Relaxed structures: amorphous SiO2/HfO2 with an oxide layer of 50% Po and 50% Y

Each slab has the added oxide between SiO2 below and HfO2 above. Learned potentials melted, quenched and relaxed it. DFT then relaxed only its middle, for up to 12 steps.

A slab (Hf24O110Po4Si24Y4), relaxed in r2SCAN:
166
Lattice="10.5 0 0 0 10.5 0 0 0 30" pbc="T T F"
O 6.931 1.698 5.475
O 6.355 4.455 5.705
O 7.755 9.486 5.699
O 8.863 3.273 5.824
O 6.727 7.056 5.974
Si 7.271 3.165 6.119
O 9.401 7.14 6.062
Si 6.895 0.259 6.277
O 0.881 2.665 6.312
O 5.298 10.439 6.279
O 4.234 6.1 6.389
Si 8.002 7.991 6.361
Si 5.842 5.8 6.52
O 1.516 6.285 6.528
O 3.029 1.208 6.897
O 3.01 3.944 6.919
Si 10.006 3.238 6.961
Si 2.876 5.554 7.113
Si 10.464 6.344 7.068
Si 2.219 2.569 7.231
O 10.113 4.796 7.407
Si 4.367 0.51 7.482
O 7.133 3.147 7.732
O 7.339 0.576 7.835
O 8.03 8.326 7.945
O 6.109 5.636 8.107
O 9.803 2.257 8.28
O 5.075 1.674 8.385
O 4.183 9.731 8.444
O 10.271 7.116 8.492
Si 6.678 1.872 8.602
O 2.779 5.827 8.712
O 1.797 2.549 8.811
Si 8.895 7.682 9.15
Si 0.422 1.893 9.387
Si 6.257 6.542 9.442
O 5.859 8.121 9.539
O 0.334 0.266 9.701
O 7.848 6.513 9.712
Si 4.528 9.009 9.834
Si 3.476 6.303 10.061
O 6.887 2.196 10.162
O 5.019 5.801 10.232
O 3.38 7.917 10.174
O 9.474 8.172 10.611
O 0.107 2.23 10.974
O 4.697 9.983 11.117
O 3.953 2.064 11.249
Si 10.454 0.592 11.286
O 2.702 5.642 11.285
Po 5.664 3.278 11.623
O 8.983 0.192 11.79
Si 9.772 7.409 12.034
Si 4.464 0.778 12.087
O 8.973 6.029 12.333
O 1.092 10.48 12.254
O 6.307 6.225 12.396
O 0.812 7.039 12.357
Si 2.28 6.428 12.625
O 5.879 1.462 12.697
O 7.446 3.863 12.947
O 6.9 9.276 12.918
Si 7.581 5.495 13.018
Si 8.377 9.835 13.057
O 3.269 7.567 13.195
O 9.378 8.5 13.18
O 3.462 0.348 13.307
O 4.756 3.724 13.632
Y 5.492 7.806 13.632
Si 1.874 0.191 13.661
O 2.325 5.177 13.712
O 8.637 0.235 14.376
O 1.137 1.433 14.434
Si 3.744 4.614 14.518
O 7.589 6.03 14.591
Y 7.029 2.255 14.724
O 1.619 9.45 14.681
O 4.509 5.964 15.047
Y 0.898 3.734 15.082
O 9.237 2.59 15.215
O 10.446 5.679 15.386
Po 9.151 7.174 15.563
Po 2.259 7.754 15.605
O 2.993 3.806 15.674
O 6.007 8.349 15.707
O 6.316 0.602 15.841
Po 10.032 0.956 15.976
O 7.064 3.682 16.5
Y 6.123 5.825 16.548
Si 6.407 9.688 16.582
O 0.517 8.079 16.73
O 3.513 8.704 16.743
O 0.698 2.475 16.89
O 8.04 6.632 17.134
O 7.93 9.319 17.127
O 5.562 9.815 18.047
O 8.916 1.434 18.173
Hf 7.63 3.101 18.298
O 5.38 4.705 18.282
O 2.545 6.923 18.466
O 2.636 1.785 18.632
O 5.872 2.035 18.597
O 9.528 3.955 18.589
O 2.419 4.276 18.553
O 5.923 7.258 18.562
Hf 0.862 3.038 18.813
Hf 0.794 8.013 18.793
Hf 8.007 8.12 18.783
Hf 4.112 8.411 18.751
Hf 4.164 3.193 18.933
O 9.633 6.807 18.86
O 2.153 9.459 19.05
O 9.82 9.345 19.163
Hf 5.937 0.514 19.947
O 7.46 4.473 19.874
Hf 9.177 0.533 20.002
Hf 5.84 5.776 20.039
O 7.51 9.746 20.017
Hf 2.611 0.524 20.129
Hf 9.331 5.34 20.123
Hf 2.449 5.652 20.112
O 4.307 9.812 20.236
O 0.608 1.518 20.332
O 0.704 4.471 20.39
O 7.65 1.78 20.527
O 4.179 4.494 20.476
O 7.659 6.931 20.533
O 4.149 7.079 20.489
O 4.238 1.823 20.574
O 0.942 7.111 20.604
O 2.436 0.611 22.202
O 5.939 0.612 22.201
O 9.434 0.606 22.199
O 2.43 5.86 22.2
O 5.937 5.863 22.197
O 9.439 5.856 22.197
O 2.437 3.137 22.39
O 5.936 3.138 22.388
O 9.436 3.132 22.393
O 2.436 8.387 22.391
O 5.936 8.389 22.389
O 9.438 8.383 22.39
Hf 0.686 2.018 22.682
Hf 4.186 2.021 22.683
Hf 7.685 2.019 22.684
Hf 0.685 7.266 22.683
Hf 4.184 7.272 22.68
Hf 7.685 7.27 22.678
Hf 2.436 4.604 23.781
Hf 5.936 4.605 23.779
Hf 9.436 4.603 23.782
Hf 2.436 9.854 23.783
Hf 5.937 9.855 23.782
Hf 9.436 9.852 23.782
O 4.184 5.896 24.149
O 7.685 5.897 24.15
O 0.684 0.643 24.154
O 4.186 0.646 24.153
O 7.686 0.645 24.158
O 0.687 3.453 24.208
O 4.187 3.455 24.208
O 7.683 3.456 24.208
O 0.683 5.894 24.158
O 0.687 8.703 24.21
O 4.187 8.704 24.209
O 7.685 8.704 24.205

A slab (Hf24O110Po4Si24Y4), relaxed in r2SCAN:
166
Lattice="10.5 0 0 0 10.5 0 0 0 30" pbc="T T F"
O 0.493 5.216 5.379
O 2.573 7.153 5.567
O 10.473 7.84 5.822
O 10.097 2.412 5.983
Si 1.056 6.641 6.005
O 5.292 7.533 6.087
O 3.752 9.564 6.119
O 7.954 8.522 6.232
Si 0.107 3.94 6.371
O 7.368 5.939 6.447
Si 3.743 7.962 6.419
O 5.491 1.182 6.585
Si 6.806 7.455 6.702
O 10.063 10.273 6.709
Si 9.496 8.738 6.774
O 2.925 1.389 6.858
Si 4.159 0.345 7.011
O 8.011 1.134 7.119
Si 9.605 1.288 7.091
O 1.523 3.655 7.075
O 6.892 3.44 7.239
O 9.396 4.462 7.309
Si 6.64 1.864 7.516
Si 7.82 4.749 7.472
O 1.114 6.364 7.597
Si 2.595 2.684 7.749
O 3.295 7.754 7.984
O 3.906 3.559 8.068
O 6.683 7.696 8.314
O 9.544 8.254 8.335
O 5.128 5.672 8.536
O 4.412 10.347 8.547
O 10.08 1.79 8.585
Si 2.109 6.927 8.729
O 7.615 5.301 8.991
O 6.284 1.548 9.082
O 2.072 2.208 9.185
Si 4.027 4.717 9.189
Si 6.416 6.373 9.199
O 2.698 5.604 9.467
Si 5.175 0.563 9.769
Si 0.708 1.635 9.765
O 1.606 7.928 9.868
Si 8.971 8.384 9.862
O 7.881 9.561 9.934
O 1.11 0.088 10.008
O 4.468 4.156 10.631
O 8.499 7.003 10.562
O 4.278 1.497 10.731
O 5.512 9.812 10.735
O 6.055 6.683 10.758
Si 1.063 9.167 10.752
O 10.018 8.882 11.005
O 0.507 2.49 11.133
Si 7.035 9.782 11.322
Si 4.4 2.864 11.595
Si 7.371 6.924 11.776
O 7.314 0.685 11.981
O 1.726 9.156 12.204
O 2.947 2.834 12.345
Si 1.353 3.247 12.333
O 7.233 8.483 12.292
O 1.285 4.861 12.394
O 5.673 2.894 12.568
Po 3.6 6.962 12.707
O 7.369 5.84 12.907
Po 3.215 0.048 13.264
O 9.888 6.979 13.31
O 4.228 8.753 13.317
O 0.808 2.672 13.736
O 9.692 0.551 13.823
Po 6.661 1.584 13.87
O 2.034 7.116 13.908
Y 10.44 9.032 13.993
O 4.615 6.036 14.166
O 4.802 0.734 14.278
Po 0.529 5.743 14.267
O 8.763 3.051 14.396
Si 10.004 1.977 14.482
Y 7.237 4.828 14.818
O 1.872 10.336 14.776
O 6.048 3.012 15.237
O 8.732 8.869 15.429
Si 4.334 6.18 15.83
O 0.459 7.27 15.861
O 0.093 1.788 16.033
O 2.875 5.568 16.226
O 6.124 9.647 16.225
O 4.085 7.718 16.316
Si 7.718 9.8 16.32
O 7.966 0.905 16.411
O 5.715 5.585 16.386
O 8.4 5.853 16.359
Hf 1.801 0.531 16.831
O 3.711 0.879 17.073
Hf 9.284 7.388 17.119
O 2.308 9.191 17.209
Y 5.837 2.139 17.262
Hf 2.151 7.178 17.351
Hf 4.508 9.387 17.531
O 7.752 3.322 17.681
O 8.243 9.095 17.728
Hf 9.294 2.074 17.752
Y 6.882 5.307 18.31
O 0.492 0.614 18.367
O 0.413 7.384 18.419
O 10.479 3.512 18.475
O 5.265 3.772 18.499
O 5.889 8.051 18.627
O 5.766 0.364 18.695
O 3.294 6.945 18.903
O 8.538 6.718 19.007
O 8.539 0.89 19.291
Hf 7.243 9.603 19.429
O 3.75 9.416 19.491
O 2.698 4.539 19.864
O 3.267 2.016 20.044
Hf 0.935 3.843 20.128
Hf 4.652 7.534 20.178
Hf 10.231 0.232 20.284
Hf 4.437 3.736 20.28
Hf 10.01 7.399 20.29
Hf 4.471 0.582 20.4
O 5.582 5.678 20.513
O 8.802 9.099 20.499
O 0.38 5.653 20.814
O 0.754 9.045 20.772
O 0.568 1.991 20.858
O 5.758 2.124 20.853
O 5.886 9.185 20.891
O 4.595 0.364 22.459
O 9.846 0.361 22.454
O 4.595 3.868 22.461
O 9.847 3.862 22.451
O 4.595 7.364 22.461
O 9.844 7.361 22.451
O 7.125 0.36 22.645
O 7.125 3.86 22.646
O 1.875 0.36 22.658
O 1.876 3.859 22.655
O 1.875 7.362 22.656
O 7.122 7.358 22.653
Hf 0.762 2.11 22.94
Hf 6.01 2.11 22.936
Hf 0.763 5.61 22.936
Hf 6.008 5.608 22.944
Hf 0.762 9.11 22.939
Hf 6.01 9.11 22.938
Hf 3.349 0.36 24.046
Hf 8.596 0.358 24.037
Hf 3.348 3.86 24.047
Hf 8.598 3.858 24.035
Hf 3.348 7.36 24.048
Hf 8.599 7.357 24.037
O 4.645 2.114 24.413
O 9.893 2.113 24.411
O 4.645 5.611 24.422
O 9.894 5.608 24.408
O 4.647 9.113 24.417
O 9.895 9.107 24.411
O 2.203 2.111 24.472
O 7.452 2.108 24.459
O 2.202 5.611 24.467
O 7.453 5.606 24.465
O 2.204 9.111 24.471
O 7.454 9.111 24.46

A slab (Hf24O110Po4Si24Y4), relaxed in r2SCAN:
166
Lattice="10.5 0 0 0 10.5 0 0 0 30" pbc="T T F"
O 1.396 0.926 5.495
O 4.021 1.155 5.536
O 2.792 8.955 5.541
O 6.609 2.054 5.69
O 0.823 3.657 5.8
O 9.337 1.757 5.942
Si 2.76 0.124 5.955
O 4.261 6.503 5.992
O 4.731 3.863 6.065
Si 0.438 2.083 6.185
Si 5.057 2.26 6.223
O 1.676 6.366 6.389
Si 2.963 7.455 6.372
O 9.622 5.495 6.601
Si 7.914 2.068 6.695
Si 0.707 5.04 6.739
Si 5.08 5.308 6.79
O 6.716 5.609 6.803
O 8.079 3.522 7.399
Si 8.201 5.135 7.372
O 2.84 0.066 7.574
O 0.707 1.94 7.767
O 5.08 1.998 7.835
O 3.342 8.028 7.849
O 7.493 1.018 7.886
O 5.368 9.921 8.149
O 1.086 4.467 8.251
O 4.499 5.243 8.319
Si 3.788 9.513 8.342
Si 6.01 0.874 8.565
O 8.447 5.785 8.829
Si 0.792 3.009 8.97
O 9.451 8.486 9.45
O 1.957 2.119 9.723
O 3.425 9.995 9.838
Si 4.751 4.803 9.897
Si 8.71 7.038 9.912
O 10.067 3.138 10.003
O 6.131 3.91 10.005
O 9.201 0.681 10.128
O 6.088 1.223 10.127
Si 2.336 0.629 10.29
Si 9.924 9.752 10.401
O 7.247 7.486 10.478
O 1.016 10.177 10.455
O 4.886 6.254 10.578
O 3.695 3.866 10.8
Si 6.439 2.606 10.921
Si 9.432 2.034 11.036
O 9.697 6.478 11.042
Si 6.018 7.035 11.448
O 7.941 2.55 11.479
O 3.143 1.22 11.596
O 9.486 9.36 11.885
Si 3.784 2.702 11.989
O 5.267 8.344 12.111
O 5.422 2.572 12.21
O 10.294 1.802 12.372
O 6.538 6.007 12.567
O 1.308 6.109 12.581
Si 10.162 6.165 12.569
O 9.549 4.78 13.017
Si 9.367 9.004 13.436
O 3.115 2.771 13.461
O 2.969 7.887 13.503
O 3.808 5.351 13.566
O 9.718 7.427 13.557
Si 4.485 8.491 13.557
Po 1.4 1.096 13.74
Si 2.491 6.33 13.662
O 7.831 9.295 13.93
O 4.448 10.001 14.139
Po 6.648 0.445 14.166
O 10.419 9.926 14.287
Hf 5.713 5.73 14.36
O 5.36 7.601 14.59
Y 9.278 3.6 14.689
O 0.864 2.666 14.798
O 8.023 1.738 14.949
O 1.921 5.913 15.139
O 7.286 4.928 15.319
Y 2.922 3.837 15.473
O 2.187 0.213 15.646
O 9.781 5.466 15.812
O 5.978 0.286 16.047
O 4.651 5.315 16.14
Hf 3.981 10.439 16.494
Y 0.271 9.718 16.553
O 8.533 9.688 16.625
O 4.037 2.22 16.795
Hf 0.791 5.953 16.898
O 6.738 7.41 16.857
O 10.235 1.375 16.959
Hf 8.137 5.558 17.037
O 4.04 8.507 17.009
O 1.551 4.123 17.138
O 1.491 7.822 17.23
Po 8.222 1.412 17.304
O 8.604 3.502 17.275
Si 7.849 8.478 17.482
Hf 4.887 6.739 17.567
O 9.071 7.388 17.551
Po 5.025 3.219 18.335
O 3.771 5.043 18.484
O 6.593 5.516 18.499
O 3.263 10.454 18.518
Y 0.252 3.037 18.56
O 10.153 5.256 18.553
O 7.11 9.227 18.728
O 0.435 9.601 18.728
Hf 2.313 8.581 18.91
O 6.341 1.585 19.011
O 9.09 1.441 19.31
O 4.004 7.379 19.393
O 3.873 2.6 19.808
O 1.303 1.678 20.001
O 1.518 7.061 20.023
Hf 6.852 0.072 20.196
Hf 10.401 0.201 20.274
Hf 3.257 5.673 20.327
Hf 3.184 0.822 20.358
Hf 7.149 5.674 20.445
Hf 10.298 6.053 20.401
O 8.564 7.029 20.386
O 8.659 4.483 20.807
O 1.528 4.632 20.779
O 5.16 4.912 20.845
O 1.831 9.742 20.817
O 5.025 10.126 20.809
O 8.636 9.876 20.92
O 3.382 0.558 22.483
O 6.872 0.558 22.484
O 10.373 0.558 22.481
O 3.38 5.807 22.482
O 6.874 5.809 22.482
O 10.377 5.809 22.481
O 3.379 3.277 22.672
O 6.881 3.278 22.674
O 10.377 3.278 22.67
O 3.376 8.528 22.682
O 6.871 8.527 22.683
O 10.373 8.529 22.685
Hf 1.628 4.392 22.959
Hf 5.129 4.395 22.959
Hf 8.628 4.393 22.961
Hf 1.624 9.64 22.966
Hf 5.124 9.645 22.971
Hf 8.621 9.641 22.968
Hf 3.377 1.806 24.066
Hf 6.877 1.807 24.068
Hf 10.375 1.805 24.064
Hf 3.375 7.053 24.071
Hf 6.871 7.052 24.072
Hf 10.373 7.052 24.071
O 1.625 0.506 24.438
O 5.125 0.51 24.447
O 8.622 0.507 24.44
O 1.624 5.753 24.437
O 5.126 5.755 24.441
O 8.625 5.755 24.439
O 1.625 2.948 24.484
O 5.127 2.953 24.485
O 8.629 2.951 24.49
O 1.624 8.196 24.493
O 5.122 8.2 24.5
O 8.62 8.197 24.495

A slab (Hf24O110Po4Si24Y4), relaxed in r2SCAN:
166
Lattice="10.5 0 0 0 10.5 0 0 0 29" pbc="T T F"
O 1.267 0.123 5.025
O 0.49 7.967 5.13
O 6.557 0.323 5.22
O 2.345 2.781 5.197
O 3.813 0.568 5.337
O 9.202 10.196 5.266
O 9.549 5.747 5.518
O 5.148 8.707 5.626
Si 0.176 9.542 5.597
Si 2.338 1.19 5.655
O 1.743 5.409 5.683
O 7.135 4.186 5.843
O 4.388 4.452 5.91
Si 0.481 6.482 5.916
O 7.004 6.656 5.939
Si 5.132 10.328 5.883
Si 2.765 4.144 6.052
Si 8.097 5.47 6.219
Si 7.849 10.387 6.151
Si 6.256 7.944 6.557
Si 5.749 4.013 6.734
O 7.51 8.94 6.821
O 1.971 1.234 7.238
O 0.181 9.492 7.212
O 5.652 2.505 7.288
O 7.8 0.941 7.412
O 5.297 0.058 7.508
O 0.517 6.892 7.49
O 2.685 3.723 7.623
O 8.501 5.274 7.794
O 5.387 7.601 7.888
Si 6.307 1.23 8.059
O 5.978 4.854 8.124
Si 0.326 8.301 8.28
Si 2.272 2.344 8.368
Si 7.325 5.252 8.97
O 0.857 2.697 9.118
O 1.722 8.431 9.133
O 9.598 8.449 9.333
Si 5.64 7.66 9.448
O 3.283 1.84 9.53
O 6.346 1.168 9.692
O 6.29 9.085 9.727
O 10.265 0.455 9.841
O 6.784 6.556 9.804
O 7.97 4.299 10.076
O 4.175 7.617 10.111
Si 2.791 8.451 10.345
Si 0.237 1.912 10.378
Si 9.625 9.607 10.483
Si 6.653 10.346 10.604
O 3.114 9.996 10.7
Si 2.986 1.105 10.978
O 8.201 10.201 10.969
O 9.662 2.754 11.239
O 1.441 1.509 11.403
Si 8.629 4.017 11.537
O 2.194 7.67 11.623
O 10.328 9.052 11.824
O 5.938 10.125 12.063
O 3.864 1.502 12.229
O 9.346 5.269 12.268
O 7.39 3.434 12.412
Si 2.531 7.472 13.177
O 6.115 7.613 13.236
Si 6.487 9.211 13.286
Po 10.157 0.152 13.492
O 3.748 6.454 13.454
Po 9.709 7.075 13.557
O 1.217 6.597 13.736
O 8.023 9.324 13.726
O 5.77 5.01 13.839
Si 6.799 3.759 13.893
O 2.832 8.886 13.908
Y 3.745 0.485 14.091
Si 5.228 6.502 14.098
O 1.467 0.73 14.349
O 6.333 2.354 14.614
O 10.46 8.967 14.555
O 5.642 9.823 14.59
O 8.017 4.125 14.882
O 9.532 1.179 15.167
O 9.775 6.507 15.521
O 5.253 6.979 15.661
Hf 8.05 2.35 15.847
Y 1.275 5.325 15.999
Y 1.749 9.026 15.969
O 2.546 7.06 16.138
Po 6.845 9.059 16.168
O 3.116 0.242 16.26
Y 1.091 1.943 16.259
O 2.501 3.575 16.265
O 9.886 3.423 16.447
O 7.612 0.316 16.728
Hf 4.121 6.938 17.453
O 5.283 9.051 17.481
O 0.107 9.171 17.713
O 7.581 2.541 17.833
O 5.124 5.154 17.777
O 0.096 5.356 17.939
Po 9.28 7.021 17.904
O 4.91 1.929 17.967
O 2.671 5.496 18.11
O 2.803 8.795 18.124
Hf 3.773 0.207 18.246
O 10.133 1.684 18.174
O 2.326 1.809 18.182
Hf 3.746 3.636 18.225
O 7.955 5.409 18.151
O 7.846 8.776 18.22
Hf 9.206 3.715 18.39
Hf 9.142 10.471 18.485
O 5.199 7.172 19.318
Hf 6.364 1.986 19.496
Hf 6.396 5.391 19.54
O 5.311 0.067 19.65
Hf 1.354 5.432 19.648
O 10.466 7.212 19.596
Hf 1.355 8.833 19.594
Hf 1.059 1.789 19.722
Hf 6.356 8.78 19.652
O 0.09 3.637 19.833
O 5.24 3.659 19.788
O 2.562 0.113 20.029
O 7.819 0.277 19.974
O 2.583 3.669 19.994
O 0.024 10.461 19.964
O 7.792 3.63 20.066
O 7.625 7.108 20.132
O 2.416 7.134 20.17
O 1.365 1.885 21.728
O 6.612 1.891 21.733
O 1.357 5.389 21.732
O 6.609 5.385 21.718
O 1.359 8.88 21.733
O 6.612 8.88 21.726
O 3.89 1.883 21.927
O 9.138 1.887 21.921
O 3.883 5.385 21.92
O 9.136 5.387 21.93
O 3.887 8.883 21.921
O 9.137 8.888 21.934
Hf 2.774 0.133 22.212
Hf 8.025 0.137 22.217
Hf 2.773 3.634 22.211
Hf 8.022 3.638 22.212
Hf 2.769 7.134 22.215
Hf 8.024 7.136 22.212
Hf 0.109 1.887 23.31
Hf 5.358 1.885 23.316
Hf 0.107 5.386 23.319
Hf 5.359 5.384 23.303
Hf 0.11 8.886 23.32
Hf 5.358 8.882 23.309
O 1.403 0.136 23.683
O 4.212 0.132 23.74
O 6.651 0.134 23.684
O 9.463 0.143 23.745
O 1.402 3.638 23.683
O 4.211 3.636 23.737
O 6.652 3.641 23.684
O 9.46 3.635 23.74
O 1.401 7.137 23.693
O 4.211 7.134 23.736
O 6.651 7.131 23.679
O 9.459 7.137 23.745

A slab (Hf24O110Po4Si24Y4), relaxed in r2SCAN:
166
Lattice="10.5 0 0 0 10.5 0 0 0 30" pbc="T T F"
O 7.506 3.908 5.419
O 5.923 6.235 5.609
O 10.264 2.8 5.696
Si 8.931 3.667 6.205
Si 6.281 4.722 6.18
O 3.517 6.931 6.237
O 1.143 0.468 6.326
O 2.437 2.69 6.333
O 4.933 3.802 6.252
O 5.306 8.948 6.25
O 4.754 1.205 6.544
O 9.44 5.187 6.515
Si 5.055 7.336 6.474
Si 0.943 2.064 6.612
O 1.452 8.335 6.732
Si 3.985 2.627 6.881
O 1.377 5.684 7.057
Si 2.263 7.018 7.241
Si 4.836 10.209 7.209
Si 1.723 9.815 7.311
O 8.547 2.899 7.588
O 3.308 9.922 7.636
O 6.855 5.044 7.669
Si 10.419 5.594 7.736
O 5.298 7.05 8.061
O 0.447 2.175 8.181
O 3.798 2.827 8.485
O 10.167 6.987 8.512
O 5.816 10.239 8.515
Si 6.586 6.3 8.653
O 7.691 7.498 8.719
O 1.031 9.946 8.733
Si 9.658 3 8.766
O 2.628 7.058 8.821
O 10.247 4.505 8.918
Si 9.033 7.424 9.592
O 9.258 9.007 9.795
Si 4.34 2.626 9.996
Si 6.003 0.087 10.074
Si 0.227 9.554 10.055
O 9.178 2.56 10.198
O 6.305 5.883 10.189
O 7.497 0.662 10.371
O 4.726 1.097 10.369
O 5.658 3.452 10.386
Si 2.287 7.257 10.392
O 1.057 8.314 10.746
O 3.088 3.167 10.933
O 9.061 6.539 10.893
O 10.313 0.353 10.968
Si 8.882 1.206 11.006
O 2.036 5.748 10.99
O 5.848 9.304 11.029
O 3.493 7.956 11.219
Si 5.89 4.781 11.302
Si 2.922 4.62 11.758
O 4.427 5.178 11.933
O 8.681 1.678 12.523
O 6.922 4.669 12.511
Si 6.226 9.092 12.595
Si 3.359 8.399 12.784
Y 8.352 6.305 12.856
O 7.478 8.189 12.853
Po 2.57 1.602 13.037
O 2.5 9.823 12.996
O 6.512 0.095 13.186
O 2.26 4.125 13.153
O 4.432 1.802 13.421
O 4.867 8.568 13.374
O 2.453 7.328 13.582
O 10.22 6.673 13.941
Si 9.242 1.446 14.006
Y 0.653 8.692 14.143
O 10.074 0.096 14.169
O 10.066 2.808 14.48
Y 1.323 5.546 14.7
Po 6.068 0.714 15.01
O 2.196 1.782 15.022
O 6.861 6.263 15.019
O 7.953 1.581 15.076
Po 6.264 4.459 15.493
O 1.937 9.72 15.81
O 6.655 9.561 15.86
O 1.375 7.306 16.035
Si 2.284 0.778 16.281
Po 9.838 2.855 16.604
O 0.593 4.437 16.614
O 4.778 5.215 16.634
Y 5.919 7.664 16.567
O 7.875 4.287 16.734
Si 2.336 8.37 16.741
O 3.923 8.209 16.771
O 3.778 0.682 16.906
O 0.97 1.192 17.181
O 1.893 8.832 18.247
O 2.58 3.732 18.537
O 6.282 6.485 18.469
O 6.104 9.087 18.503
O 6.124 1.121 18.602
O 9.339 1.133 18.65
O 9.554 3.77 18.611
O 2.501 6.263 18.61
O 9.415 9.115 18.599
O 6.005 3.915 18.676
O 9.538 6.261 18.656
Hf 4.223 4.946 18.815
Hf 0.821 5.011 18.841
Hf 4.411 10.451 18.784
Hf 7.796 5.004 18.901
Hf 0.583 10.373 18.962
O 2.515 0.707 19.148
Hf 7.747 10.269 19.06
O 4.13 8.791 20.012
Hf 2.411 7.676 20.083
Hf 5.99 7.671 20.105
Hf 9.502 7.667 20.116
Hf 2.527 2.427 20.168
Hf 9.498 2.45 20.222
Hf 6.024 2.482 20.165
O 0.798 3.576 20.334
O 4.24 3.555 20.387
O 7.793 3.6 20.404
O 0.732 8.842 20.411
O 4.349 6.264 20.479
O 7.719 8.815 20.459
O 4.461 1.031 20.571
O 7.748 1.048 20.65
O 0.58 1.06 20.627
O 0.773 6.279 20.553
O 7.734 6.284 20.574
O 2.51 2.184 22.272
O 6.01 2.188 22.272
O 9.511 2.183 22.274
O 2.508 7.431 22.256
O 6.006 7.435 22.256
O 9.512 7.432 22.26
O 2.509 4.902 22.457
O 6.011 4.907 22.459
O 9.513 4.902 22.455
O 2.509 10.157 22.464
O 6.011 10.16 22.467
O 9.509 10.156 22.463
Hf 0.762 6.019 22.738
Hf 4.259 6.018 22.738
Hf 7.763 6.018 22.736
Hf 0.76 0.771 22.755
Hf 4.26 0.771 22.755
Hf 7.761 0.772 22.757
Hf 2.508 8.678 23.846
Hf 6.009 8.678 23.846
Hf 9.509 8.68 23.847
Hf 2.51 3.434 23.855
Hf 6.011 3.436 23.854
Hf 9.512 3.436 23.854
O 0.763 2.137 24.231
O 4.261 2.136 24.23
O 7.761 2.139 24.231
O 0.763 7.382 24.215
O 4.258 7.381 24.213
O 7.758 7.384 24.209
O 0.76 4.581 24.273
O 4.259 4.579 24.271
O 7.763 4.581 24.269
O 0.758 9.824 24.277
O 4.258 9.822 24.275
O 7.76 9.824 24.279
